Relaxed structures: Pca21 Bi2MoO6(110) on Fd-3m Si(100)

1 cell of Bi2MoO6(110) on 6 of Si(100), with [001] along [001]; the film is strained by −0.8% and −4.6% in the plane and +2.1% along its normal. The learned potential PET-MAD placed the film on the substrate, for up to three pairs of terminations. DFT then relaxed up to 6 Å on each side of the interface, with the rest of the substrate held and the rest of the film rigid, and the same atoms of each slab alone.

The interface (32 Bi, 12 H, 16 Mo, 96 O and 102 Si atoms), relaxed in r2SCAN+rVV10:
258
Lattice="3.8403 3.8403 0 -11.5209 11.5209 0 0 0 60.48" pbc="T T F"
H -1.918 5.5 7.229
H 1.923 5.5 7.229
H -5.758 9.34 7.229
H -1.918 9.34 7.229
H -9.598 13.18 7.229
H -5.758 13.18 7.229
H -1.926 3.691 8.379
H 1.915 3.691 8.379
H -5.766 7.531 8.379
H -1.926 7.531 8.379
H -9.606 11.371 8.379
H -5.766 11.371 8.379
Si -1.92 2.223 8.603
Si 1.92 2.223 8.603
Si -5.761 6.063 8.603
Si -1.92 6.063 8.603
Si -9.601 9.904 8.603
Si -5.761 9.904 8.603
Si -0.001 1.895 9.894
Si -3.842 5.736 9.894
Si -0.001 5.736 9.894
Si -7.682 9.576 9.894
Si -3.842 9.576 9.894
Si -7.682 13.416 9.894
Si 0 3.818 11.251
Si -3.84 7.658 11.251
Si 0 7.658 11.251
Si -7.68 11.498 11.251
Si -3.84 11.498 11.251
Si -7.68 15.339 11.251
Si -1.92 3.842 12.607
Si 1.92 3.842 12.607
Si -5.761 7.683 12.607
Si -1.92 7.683 12.607
Si -9.601 11.523 12.607
Si -5.761 11.523 12.607
Si -1.92 1.92 13.961
Si 1.92 1.92 13.961
Si -5.76 5.76 13.961
Si -1.92 5.76 13.961
Si -9.601 9.601 13.961
Si -5.76 9.601 13.961
Si 0 1.92 15.319
Si -3.84 5.76 15.319
Si 0 5.76 15.319
Si -7.681 9.601 15.319
Si -3.84 9.601 15.319
Si -7.681 13.441 15.319
Si 0 0 16.677
Si -3.84 3.84 16.677
Si 0 3.84 16.677
Si -7.681 7.681 16.677
Si -3.84 7.681 16.677
Si -7.681 11.521 16.677
Si -1.92 3.84 18.035
Si 1.92 3.84 18.035
Si -5.76 7.681 18.035
Si -1.92 7.681 18.035
Si -9.601 11.521 18.035
Si -5.76 11.521 18.035
Si -1.92 1.92 19.392
Si 1.92 1.92 19.392
Si -5.76 5.76 19.392
Si -1.92 5.76 19.392
Si -9.601 9.601 19.392
Si -5.76 9.601 19.392
Si 0 1.92 20.75
Si -3.84 5.76 20.75
Si 0 5.76 20.75
Si -7.681 9.601 20.75
Si -3.84 9.601 20.75
Si -7.681 13.441 20.75
Si 0 0 22.108
Si -3.84 3.84 22.108
Si 0 3.84 22.108
Si -7.681 7.681 22.108
Si -3.84 7.681 22.108
Si -7.681 11.521 22.108
Si -1.92 3.84 23.466
Si 1.92 3.84 23.466
Si -5.76 7.681 23.466
Si -1.92 7.681 23.466
Si -9.601 11.521 23.466
Si -5.76 11.521 23.466
Si -1.92 1.92 24.823
Si 1.92 1.92 24.823
Si -5.76 5.76 24.823
Si -1.92 5.76 24.823
Si -9.601 9.601 24.823
Si -5.76 9.601 24.823
Si -0.028 5.76 26.143
Si -3.84 9.572 26.125
Si -7.655 13.46 26.149
Si -0.003 1.919 26.232
Si -3.839 5.706 26.23
Si -7.673 9.669 26.217
Si -3.83 11.491 27.431
Si -0.082 3.906 27.54
Si -3.805 7.687 27.514
Si -0.101 7.57 27.608
Si -11.435 11.47 27.568
Si -7.641 11.646 27.613
Si -5.765 7.613 28.75
Si 1.914 3.846 28.788
Si -5.632 11.625 28.896
Si -2.029 3.838 28.957
Si -2.022 7.646 29.061
Si -9.535 11.636 29.054
Si -5.97 9.572 29.976
Si -8.63 9.691 30.035
Si -1.235 1.832 30.085
Si 1.195 2.112 30.219
Si -2.861 5.718 30.207
Si -5.353 5.824 30.242
O -4.903 9.283 31.227
O 2.161 5.273 31.647
O -6.075 6.105 31.726
O 1.444 2.587 31.783
Bi -2.145 4.231 32.403
Bi -7.915 9.684 32.593
Mo -3.931 9.944 32.755
O -5.19 11.228 32.862
Mo 1.767 4.054 33.085
O -8 11.772 33.26
O -4.021 4.051 33.385
O -9.871 9.946 33.394
O -2.221 6.084 33.47
O 0.092 4.216 33.612
O -4.096 8.617 33.853
O 2.737 2.973 34.071
Bi -4.284 6.094 34.244
Bi -9.984 11.961 34.208
O -1.566 1.664 34.35
O -6.914 7.166 34.351
Bi -6.535 12.195 34.789
Bi -0.78 6.398 35.032
O -7.088 9.776 35.072
O -1.949 4.104 35.558
Mo -1.111 2.564 35.905
O -2.862 6.587 35.946
Mo -6.837 8.208 35.85
O -0.966 8.513 35.906
O -8.524 12.304 35.881
O 0.601 2.034 35.956
O -10.476 10.518 35.955
O -5.336 7.525 36.575
Bi 2.741 2.803 36.783
O -4.433 11.56 36.779
Bi -3.11 8.543 36.959
O 1.78 5.418 37.06
O -0.432 3.737 37.637
Bi -3.362 4.897 37.582
O -6.424 9.71 37.59
O -0.508 6.529 37.669
Bi -9.164 10.762 37.707
O -6.376 12.455 38.231
O -1.522 8.999 38.547
O -9.229 12.946 38.5
O -7.346 14.893 38.55
Mo 0.233 5.115 38.592
O -3.451 7.103 38.599
Mo -5.534 10.871 38.603
O -3.973 9.937 38.79
O 1.709 4.362 39.394
Bi -5.637 7.167 39.382
Bi 0.096 1.483 39.558
O -2.672 3.043 39.571
O -8.065 8.448 39.74
O -0.849 5.065 39.999
O -6.242 10.48 40.19
Bi -7.821 13.222 40.182
Bi -2.132 7.493 40.363
O -8.765 11.011 40.381
O -3.184 5.329 40.97
Mo -2.261 3.763 41.147
O -2.179 9.684 41.149
O 1.757 1.95 41.202
O 3.657 3.894 41.23
O -4.132 7.771 41.2
Mo -8.018 9.525 41.157
O -0.665 2.921 41.488
Bi 1.471 3.947 42.057
O -6.642 8.768 42.111
O -5.544 12.78 42.117
Bi -4.368 9.731 42.223
O 0.585 6.675 42.278
Bi -4.59 6.106 42.824
O -7.628 11.021 42.79
O -1.492 4.911 42.927
O -1.684 7.675 42.924
Bi -10.383 11.938 42.973
O -7.559 13.638 43.528
O 1.109 2.608 43.797
O 2.993 4.555 43.846
O -2.705 10.181 43.844
Mo -0.95 6.298 43.888
O -4.634 8.286 43.896
Mo -6.717 12.054 43.9
O -5.156 11.12 44.086
O 0.526 5.545 44.69
Bi -6.82 8.35 44.678
Bi -1.087 2.666 44.854
O -3.855 4.226 44.868
O -9.248 9.631 45.037
O -2.032 6.248 45.296
Bi 2.517 2.884 45.479
O -7.425 11.663 45.487
Bi -3.315 8.676 45.66
O -9.948 12.194 45.678
O -4.367 6.512 46.267
Mo -3.444 4.946 46.444
O -3.362 10.866 46.445
O 0.575 3.132 46.499
O 2.474 5.077 46.527
O -5.314 8.953 46.496
Mo -9.2 10.708 46.454
O -1.848 4.104 46.785
Bi 0.288 5.13 47.354
O -7.825 9.951 47.408
O -6.727 13.963 47.414
Bi -5.516 10.876 47.52
O -0.564 7.931 47.664
O -2.956 8.895 48.056
O -8.88 12.253 48.099
O -2.595 6.161 48.205
Bi -5.794 7.302 48.152
Bi -0.062 1.668 48.28
O 2.869 3.325 48.983
O -0.11 3.825 49.109
O 1.775 5.78 49.149
Mo -2.306 7.62 49.164
O -3.876 11.326 49.248
O -6.343 12.285 49.237
Mo -7.88 13.219 49.179
O -5.809 9.473 49.261
Bi -8.121 9.552 50.006
O -5.386 5.648 50.064
Bi -2.268 3.896 50.226
O -0.954 6.963 50.342
O -3.62 7.583 50.307
O -10.363 10.597 50.594
O -8.457 12.631 50.819
Bi 1.288 4.234 50.873
O 0.407 1.843 51.077
Bi -4.718 10.026 51.062
O -5.007 12.144 51.629
O -0.72 4.434 51.71
Mo -4.87 6.14 51.74
O 1.174 6.299 51.782
O -6.826 10.283 51.783
Mo -10.616 11.849 51.875
O -3.158 5.638 52.112
O -5.445 7.719 52.193
Bi -0.919 6.419 52.429
Bi -7.043 12.239 52.476
O 3.326 3.564 52.675
O -1.974 8.86 52.682
O -9.339 11.784 53.106

The strained slab of Pca21 Bi2MoO6(110) alone (32 Bi, 16 Mo and 96 O atoms), relaxed in r2SCAN+rVV10:
144
Lattice="3.8403 3.8403 0 -11.5209 11.5209 0 0 0 34.56" pbc="T T F"
O 1.412 5.011 6.698
O 0.835 2.318 7.13
O -5.408 8.552 7.117
Bi -2.006 3.449 7.321
Bi -7.835 9.577 7.349
O -2.687 8.864 7.618
O -4.723 11.184 7.673
Mo 1.464 3.726 7.927
O -0.11 7.507 8.028
O -7.932 11.663 8.015
Mo -4.259 9.467 8.057
O -5.969 13.616 8.086
O -2.084 5.476 8.187
O 2.974 3.203 8.718
Bi -4.211 5.779 8.741
Bi -9.992 11.785 8.944
O -1.581 2.04 8.995
O 0.22 3.992 9.214
O -7.281 9.532 9.445
O -6.658 6.86 9.501
Bi -6.503 12.075 9.572
O -4.757 8.956 9.735
Bi -0.843 6.216 9.8
O -0.924 8.54 10.538
Mo -1.009 2.622 10.633
O -1.923 4.169 10.588
O -2.917 6.633 10.55
Mo -6.625 8.191 10.621
O -8.452 12.264 10.65
O -6.552 14.211 10.691
O 0.613 1.843 10.823
Bi -8.733 14.271 11.513
Bi -3.115 8.56 11.647
O -4.246 11.744 11.585
O 1.857 5.468 11.709
O -5.348 7.559 11.739
O -6.334 9.938 12.155
Bi -3.382 5.006 12.282
O -0.219 3.738 12.4
O -0.446 6.535 12.408
Bi -9.114 10.744 12.466
O -6.315 12.498 12.986
Mo 0.294 5.158 13.347
O -1.461 9.041 13.302
O -9.168 12.989 13.255
O -7.284 14.936 13.305
O -3.39 7.146 13.354
Mo -5.473 10.914 13.358
O -3.912 9.98 13.544
O 1.77 4.405 14.149
Bi -5.576 7.21 14.137
Bi 0.157 1.526 14.313
O -2.611 3.086 14.326
O -8.004 8.491 14.495
O -0.788 5.108 14.755
O -6.181 10.523 14.945
Bi -7.76 13.265 14.937
Bi -2.071 7.536 15.118
O -8.704 11.054 15.136
O -3.123 5.372 15.725
Mo -2.2 3.806 15.902
Mo -7.957 9.568 15.913
O -2.118 9.726 15.904
O 1.819 1.992 15.957
O 3.718 3.937 15.985
O -4.071 7.813 15.955
O -0.604 2.964 16.244
Bi 1.532 3.99 16.812
O -6.581 8.811 16.866
O -5.483 12.823 16.872
O 0.646 6.718 17.034
Bi -4.307 9.774 16.978
O -7.567 11.064 17.545
Bi -4.529 6.149 17.579
O -1.431 4.954 17.682
O -1.623 7.718 17.679
Bi -10.322 11.981 17.728
O -7.497 13.681 18.283
O 1.17 2.651 18.552
O 3.054 4.598 18.601
Mo -0.889 6.341 18.643
O -2.644 10.224 18.599
O -4.573 8.329 18.651
Mo -6.656 12.097 18.655
O -5.095 11.163 18.841
O 0.587 5.588 19.445
Bi -6.759 8.393 19.433
Bi -1.026 2.709 19.609
O -3.794 4.269 19.623
O -9.187 9.674 19.792
O -1.971 6.291 20.051
Bi 2.579 2.927 20.234
O -7.364 11.706 20.242
Bi -3.254 8.719 20.415
O -9.887 12.237 20.433
O -4.306 6.554 21.022
Mo -3.383 4.989 21.199
Mo -9.139 10.751 21.209
O -3.301 10.909 21.2
O 0.636 3.175 21.254
O 2.535 5.12 21.282
O -5.253 8.996 21.251
O -1.787 4.146 21.54
Bi 0.349 5.173 22.109
O -7.764 9.994 22.163
O -6.665 14.006 22.169
Bi -5.455 10.919 22.275
O -0.503 7.974 22.419
O -2.895 8.938 22.811
Bi -5.733 7.345 22.907
O -8.819 12.296 22.854
Bi 0 1.711 23.035
O -2.533 6.204 22.96
O 2.93 3.368 23.738
O -0.049 3.868 23.864
O 1.837 5.822 23.904
Mo -2.245 7.663 23.919
Mo -7.819 13.262 23.934
O -5.748 9.516 24.016
O -3.815 11.369 24.003
O -6.282 12.328 23.992
O -5.325 5.691 24.82
Bi -8.06 9.595 24.761
Bi -2.207 3.939 24.981
O -0.893 7.006 25.097
O -3.559 7.625 25.062
O -10.302 10.64 25.349
Bi 1.349 4.277 25.628
O -8.396 12.674 25.574
O 0.468 1.886 25.832
Bi -4.657 10.068 25.817
O -4.946 12.187 26.384
O -0.659 4.477 26.465
Mo -4.809 6.183 26.495
O 1.235 6.342 26.537
O -6.765 10.326 26.538
Mo -10.555 11.892 26.63
O -3.097 5.681 26.867
O -5.383 7.762 26.948
Bi -0.858 6.462 27.184
Bi -6.982 12.282 27.231
O 3.388 3.607 27.43
O -1.913 8.903 27.437
O -9.278 11.826 27.861

The interface (32 Bi, 12 H, 16 Mo, 96 O and 102 Si atoms), relaxed in r2SCAN+rVV10:
258
Lattice="3.8403 3.8403 0 -11.5209 11.5209 0 0 0 60.48" pbc="T T F"
H -1.918 5.5 7.215
H 1.923 5.5 7.215
H -5.758 9.34 7.215
H -1.918 9.34 7.215
H -9.598 13.18 7.215
H -5.758 13.18 7.215
H -1.926 3.691 8.365
H 1.915 3.691 8.365
H -5.766 7.531 8.365
H -1.926 7.531 8.365
H -9.606 11.371 8.365
H -5.766 11.371 8.365
Si -1.92 2.223 8.589
Si 1.92 2.223 8.589
Si -5.761 6.063 8.589
Si -1.92 6.063 8.589
Si -9.601 9.904 8.589
Si -5.761 9.904 8.589
Si -0.001 1.895 9.88
Si -3.842 5.736 9.88
Si -0.001 5.736 9.88
Si -7.682 9.576 9.88
Si -3.842 9.576 9.88
Si -7.682 13.416 9.88
Si 0 3.818 11.236
Si -3.84 7.658 11.236
Si 0 7.658 11.236
Si -7.68 11.498 11.236
Si -3.84 11.498 11.236
Si -7.68 15.339 11.236
Si -1.92 3.842 12.592
Si 1.92 3.842 12.592
Si -5.761 7.683 12.592
Si -1.92 7.683 12.592
Si -9.601 11.523 12.592
Si -5.761 11.523 12.592
Si -1.92 1.92 13.947
Si 1.92 1.92 13.947
Si -5.76 5.76 13.947
Si -1.92 5.76 13.947
Si -9.601 9.601 13.947
Si -5.76 9.601 13.947
Si 0 1.92 15.305
Si -3.84 5.76 15.305
Si 0 5.76 15.305
Si -7.681 9.601 15.305
Si -3.84 9.601 15.305
Si -7.681 13.441 15.305
Si 0 0 16.662
Si -3.84 3.84 16.662
Si 0 3.84 16.662
Si -7.681 7.681 16.662
Si -3.84 7.681 16.662
Si -7.681 11.521 16.662
Si -1.92 3.84 18.02
Si 1.92 3.84 18.02
Si -5.76 7.681 18.02
Si -1.92 7.681 18.02
Si -9.601 11.521 18.02
Si -5.76 11.521 18.02
Si -1.92 1.92 19.378
Si 1.92 1.92 19.378
Si -5.76 5.76 19.378
Si -1.92 5.76 19.378
Si -9.601 9.601 19.378
Si -5.76 9.601 19.378
Si 0 1.92 20.736
Si -3.84 5.76 20.736
Si 0 5.76 20.736
Si -7.681 9.601 20.736
Si -3.84 9.601 20.736
Si -7.681 13.441 20.736
Si 0 0 22.093
Si -3.84 3.84 22.093
Si 0 3.84 22.093
Si -7.681 7.681 22.093
Si -3.84 7.681 22.093
Si -7.681 11.521 22.093
Si -1.92 3.84 23.451
Si 1.92 3.84 23.451
Si -5.76 7.681 23.451
Si -1.92 7.681 23.451
Si -9.601 11.521 23.451
Si -5.76 11.521 23.451
Si -1.92 1.92 24.809
Si 1.92 1.92 24.809
Si -5.76 5.76 24.809
Si -1.92 5.76 24.809
Si -9.601 9.601 24.809
Si -5.76 9.601 24.809
Si 0 5.79 26.069
Si -3.831 9.573 26.136
Si 0.008 1.923 26.219
Si -3.854 5.746 26.209
Si -7.68 9.606 26.227
Si -7.688 13.449 26.154
Si 0.013 3.964 27.45
Si -0.054 7.591 27.507
Si -3.807 7.702 27.549
Si -3.822 11.438 27.527
Si -7.708 11.587 27.578
Si -7.668 15.314 27.58
Si -1.931 3.921 28.75
Si 1.87 3.899 28.867
Si -5.719 7.58 28.898
Si -5.743 11.504 28.907
Si -1.915 7.576 28.976
Si -9.616 11.537 29.024
Si -6.421 9.54 30.042
Si 1.214 1.997 30.129
Si -1.298 2.1 30.05
Si -5.121 5.656 30.171
Si -8.84 9.538 30.162
Si -2.605 5.63 30.273
O -2.054 2.587 31.474
O -6.184 9.516 31.707
O -1.943 5.341 31.803
O -8.806 9.284 31.794
Bi -3.269 9.704 32.113
Bi 2.256 3.633 32.244
O 0.058 2.975 32.864
Mo -1.511 3.802 32.927
O -3.512 7.859 33.088
O -11.046 11.339 33.083
Mo -7.414 9.497 33.206
O -5.314 5.8 33.288
O -9.104 13.351 33.314
O -7.708 7.895 33.948
Bi -1.508 7.515 33.965
O -8.387 10.725 33.959
O -2.741 3.283 34.071
Bi -7.102 13.204 34.08
O 2.116 4.603 34.449
O -0.652 4.837 34.426
O -5.948 9.861 34.4
Bi 0.788 1.298 34.66
Bi -4.98 7.117 34.944
O -3.322 9.707 35.426
Mo 0.809 5.065 35.608
O -2.802 6.938 35.641
O -4.694 5.025 35.714
Mo -4.826 10.697 35.694
O -10.592 10.851 35.728
O -8.6 12.731 35.807
O -5.715 12.273 35.876
O 0.051 6.432 36.531
Bi -8.531 10.578 36.6
O 0.624 3.67 36.723
Bi -2.723 4.75 36.721
O -1.332 1.824 36.803
O -7.372 7.92 36.943
O -5.479 9.824 37.147
Bi -2.523 8.373 37.371
O -4.706 7.359 37.539
Bi -8.265 14.067 37.519
O 1.121 1.46 38.105
Mo -0.445 2.382 38.282
O -2.258 6.401 38.337
Mo -6.204 8.147 38.292
O -9.886 10.145 38.283
O -7.958 12.033 38.334
O -4.154 4.46 38.365
O -1.287 3.978 38.623
Bi -0.261 6.115 39.192
O -6.961 9.522 39.246
O -2.949 10.621 39.252
O -1.373 1.388 39.413
Bi -5.998 11.796 39.357
O -4.708 8.536 39.925
Bi -9.623 11.574 39.959
O 0.703 3.151 40.062
Bi -3.791 5.781 40.108
O -8.054 14.48 40.059
O -2.091 8.606 40.663
O -1.6 5.752 40.931
Mo 2.09 3.694 41.023
O -3.494 3.796 40.981
Mo -3.675 9.447 41.035
O -9.388 9.619 40.979
O -7.443 11.53 41.031
O -4.609 11.008 41.221
O 1.337 5.169 41.825
Bi -7.379 9.345 41.813
O 0.018 0.789 42.003
Bi -1.542 3.556 41.989
O -6.098 6.916 42.172
O 2.04 2.611 42.431
Bi -1.324 7.161 42.614
O -4.066 8.739 42.621
O -3.534 6.216 42.813
Bi -7.053 12.85 42.795
O -9.217 11.798 43.402
Mo 0.738 1.2 43.579
O -1.076 5.218 43.633
Mo -5.021 6.964 43.589
O -8.703 8.962 43.58
O -6.776 10.85 43.631
O -2.972 3.277 43.661
O -0.104 2.795 43.92
Bi 0.922 4.932 44.489
O -5.778 8.339 44.542
O -1.766 9.438 44.548
O -0.191 0.205 44.71
Bi -4.815 10.613 44.654
O -3.525 7.353 45.221
Bi -8.44 10.392 45.255
O 1.885 1.968 45.358
Bi -2.608 4.598 45.405
O -6.871 13.297 45.355
O -0.908 7.423 45.959
O -0.417 4.569 46.228
O -2.311 2.613 46.278
Mo -2.492 8.264 46.331
O -8.205 8.436 46.275
O -6.26 10.347 46.327
Mo -8.248 14.032 46.32
O -3.426 9.826 46.517
O 2.52 3.987 47.121
Bi -6.196 8.162 47.11
O -10.224 11.056 47.221
Bi -0.359 2.374 47.286
O -8.284 12.919 47.695
O -2.36 4.94 47.832
O -4.973 5.677 47.762
Bi -0.131 5.95 47.927
O -2.943 7.508 47.884
Bi -5.844 11.656 48.123
Mo -9.63 11.482 48.835
Mo -3.617 5.654 48.917
O -7.486 7.803 48.915
O -1.811 2.049 49.017
O 0.076 3.984 48.96
O -5.539 9.643 48.967
O -7.966 10.759 48.961
O 1.036 1.524 49.123
Bi 2.167 3.67 49.79
O -6.724 14.231 49.833
O -3.916 4.239 49.895
O -1.7 6.022 50.015
Bi -3.536 9.448 50.026
O -4.182 6.928 50.231
Bi -7.03 9.186 50.648
Bi -1.247 3.287 50.74
O -5.802 11.946 50.817
O -8.789 12.625 51.049
O -0.771 1.197 51.432
O 0.858 3.264 51.489
O -6.839 7.165 51.487
Mo -1.279 6.857 51.588
O -4.99 9.047 51.567
O -1.845 8.582 51.827
Mo -7.061 12.727 51.791
O 0.348 6.491 52.056
Bi -4.883 6.963 52.254
Bi 1.027 1.311 52.463
O -6.692 14.33 52.482
O -2.317 5.974 52.664
O -7.269 11.711 53.144

The strained slab of Pca21 Bi2MoO6(110) alone (32 Bi, 16 Mo and 96 O atoms), relaxed in r2SCAN+rVV10:
144
Lattice="3.8403 3.8403 0 -11.5209 11.5209 0 0 0 35.84" pbc="T T F"
O -8.54 9.106 7.07
O 1.087 6.306 7.556
O -5.942 9.743 7.749
Bi -3.621 9.701 7.76
Bi 2.043 3.77 7.956
O -2.284 5.151 8.144
O -0.161 3.004 8.38
Mo -7.54 9.32 8.43
Mo -1.896 3.533 8.626
O -5.51 5.693 8.728
O -11.233 11.358 8.656
O -9.268 13.344 8.736
O -3.736 7.904 8.79
O -3.776 11.428 9.157
O -8.364 10.543 9.415
Bi -1.643 7.425 9.478
Bi -7.244 13.16 9.588
O 2.007 4.503 9.973
Bi 0.702 1.282 10.195
O -2.744 3.123 10.201
O -0.689 4.734 10.323
Bi -5.112 6.993 10.431
O -6.057 9.63 10.392
O -3.406 9.697 11.073
O -4.773 4.895 11.243
O -2.87 6.845 11.207
Mo 0.734 5.047 11.284
O -10.639 10.803 11.256
O -5.667 12.228 11.273
O -8.649 12.699 11.307
Mo -4.955 10.557 11.39
Bi -8.624 10.493 12.11
O -1.239 1.87 12.345
Bi -2.804 4.679 12.274
O 0.775 3.688 12.436
O 0.025 6.302 12.373
O -7.335 8.052 12.51
Bi -2.54 8.269 12.946
O -5.383 9.966 13.005
O -4.76 7.37 13.121
Bi -8.307 13.982 13.121
O 1.075 1.408 13.718
Mo -0.491 2.331 13.895
O -2.304 6.349 13.95
Mo -6.25 8.095 13.905
O -9.931 10.093 13.896
O -8.004 11.981 13.947
O -4.2 4.408 13.978
O -1.333 3.926 14.236
Bi -0.306 6.063 14.805
O -7.006 9.47 14.859
O -2.995 10.569 14.865
O 2.421 5.177 15.026
Bi -6.044 11.744 14.971
O -4.753 8.485 15.538
Bi -9.669 11.523 15.572
O 0.657 3.099 15.675
Bi -3.837 5.729 15.721
O -8.1 14.429 15.672
O -2.136 8.554 16.276
O -1.646 5.7 16.544
Mo 2.045 3.642 16.636
O -3.539 3.744 16.594
Mo -3.721 9.395 16.648
O -9.433 9.567 16.592
O -7.489 11.478 16.644
O -4.655 10.957 16.834
O 1.292 5.118 17.438
Bi -7.425 9.293 17.426
O -0.028 0.737 17.616
Bi -1.588 3.505 17.602
O -6.144 6.865 17.785
O 1.994 2.56 18.044
Bi -1.37 7.109 18.227
O -4.111 8.687 18.235
O -3.58 6.165 18.426
Bi -7.098 12.798 18.408
O -9.263 11.746 19.015
Mo 0.692 1.148 19.192
O -1.121 5.166 19.247
Mo -5.067 6.912 19.202
O -8.748 8.91 19.193
O -6.821 10.798 19.244
O -3.017 3.225 19.275
O -0.15 2.744 19.533
Bi 0.876 4.88 20.102
O -5.823 8.287 20.156
O -1.812 9.386 20.162
O 3.604 3.994 20.323
Bi -4.861 10.562 20.267
O -3.571 7.302 20.834
Bi -8.486 10.34 20.869
O 1.84 1.916 20.971
Bi -2.654 4.546 21.018
O -6.917 13.246 20.969
O -0.953 7.371 21.573
O -0.463 4.517 21.841
O -2.356 2.561 21.891
Mo -2.538 8.213 21.945
O -8.251 8.384 21.888
O -6.306 10.295 21.941
Mo -8.293 13.98 21.933
O -3.472 9.774 22.131
O 2.475 3.935 22.735
Bi -6.242 8.11 22.723
O -10.27 11.005 22.834
Bi -0.405 2.322 22.899
O -8.33 12.867 23.308
O -2.406 4.888 23.445
O -5.019 5.625 23.375
Bi -0.177 5.898 23.541
O -2.988 7.456 23.497
Bi -5.89 11.605 23.736
Mo -9.676 11.43 24.448
Mo -3.663 5.602 24.53
O -7.532 7.752 24.528
O -1.857 1.997 24.63
O 0.03 3.932 24.573
O -5.585 9.591 24.58
O -8.011 10.707 24.574
O 0.99 1.472 24.736
Bi 2.122 3.619 25.404
O -6.77 14.179 25.446
O -3.962 4.187 25.508
O -1.745 5.971 25.629
Bi -3.582 9.396 25.64
O -4.228 6.876 25.844
Bi -7.075 9.134 26.261
Bi -1.293 3.236 26.354
O -5.848 11.895 26.43
O -8.834 12.573 26.662
O -0.817 1.146 27.045
O 0.812 3.212 27.102
O -6.885 7.114 27.101
Mo -1.325 6.806 27.202
O -5.036 8.996 27.18
O -1.891 8.53 27.441
Mo -7.107 12.675 27.404
O 0.303 6.439 27.669
Bi -4.929 6.911 27.867
Bi 0.981 1.26 28.076
O -6.738 14.278 28.095
O -2.363 5.923 28.277
O -7.315 11.66 28.757
